Relaxed structures: Pca21 HfO2(100) on Cmcm MgTi2O5(110)

2 cells of HfO2(100) on 1 of MgTi2O5(110), with [001] along [1-10]; the film is strained by +3.2% and −0.6% in the plane and −0.5% along its normal. The learned potential PET-MAD placed the film on the substrate, for up to three pairs of terminations. DFT then relaxed up to 6 Å on each side of the interface, with the rest of the substrate held and the rest of the film rigid, and the same atoms of each slab alone.

The strained slab of Pca21 HfO2(100) alone (28 Hf and 56 O atoms), relaxed in r2SCAN+rVV10:
84
Lattice="5.1989 0 0 0 9.9689 0 0 0 32" pbc="T T F"
O 1.131 4.911 7.128
O 1.131 9.896 7.128
O 3.56 2.469 7.33
O 3.56 7.454 7.33
Hf 5.009 3.742 8.037
Hf 5.009 8.726 8.037
Hf 2.329 1.172 8.23
Hf 2.329 6.156 8.23
O 0.734 2.238 8.912
O 0.734 7.222 8.912
O 3.717 4.863 9.114
O 3.717 9.847 9.114
O 1.078 4.822 9.698
O 1.078 9.807 9.698
O 3.228 2.203 10.032
O 3.228 7.188 10.033
Hf 4.933 1.11 10.603
Hf 4.933 6.095 10.603
Hf 2.285 3.718 10.949
Hf 2.285 8.703 10.949
O 0.518 2.732 11.518
O 0.518 7.717 11.518
O 3.626 0.089 11.901
O 3.626 5.073 11.901
O 1.008 0.111 12.245
O 1.008 5.095 12.245
O 3.072 2.741 12.692
O 3.072 7.725 12.692
Hf 4.903 3.751 13.225
Hf 4.903 8.736 13.225
Hf 2.305 1.084 13.575
Hf 2.305 6.068 13.575
O 0.455 2.074 14.103
O 0.455 7.058 14.103
O 3.604 4.708 14.608
O 3.604 9.692 14.608
O 1.004 4.708 14.794
O 1.004 9.692 14.794
O 3.054 2.072 15.298
O 3.054 7.056 15.298
Hf 4.905 1.083 15.825
Hf 4.905 6.068 15.825
Hf 2.304 3.75 16.174
Hf 2.304 8.735 16.174
O 0.473 2.742 16.707
O 0.473 7.726 16.707
O 3.614 0.11 17.209
O 3.614 5.095 17.209
O 1.015 0.11 17.39
O 1.015 5.094 17.39
O 3.072 2.741 17.89
O 3.072 7.725 17.89
Hf 4.903 3.751 18.424
Hf 4.903 8.736 18.424
Hf 2.305 1.084 18.774
Hf 2.305 6.068 18.774
O 0.455 2.074 19.301
O 0.455 7.058 19.301
O 3.599 4.723 19.751
O 3.599 9.707 19.751
O 1.018 4.733 20.107
O 1.018 9.717 20.107
O 3.112 2.099 20.487
O 3.112 7.084 20.487
Hf 4.872 1.113 21.049
Hf 4.872 6.097 21.049
Hf 2.325 3.72 21.405
Hf 2.325 8.705 21.405
O 0.637 2.605 21.986
O 0.637 7.59 21.986
O 3.705 4.961 22.301
O 3.705 9.945 22.301
O 1.131 4.93 22.909
O 1.131 9.915 22.909
O 3.326 2.576 23.1
O 3.326 7.561 23.1
Hf 4.913 3.655 23.777
Hf 4.913 8.639 23.777
Hf 2.383 1.094 23.991
Hf 2.383 6.078 23.991
O 0.949 2.356 24.704
O 0.949 7.34 24.704
O 3.716 4.896 24.881
O 3.716 9.881 24.881
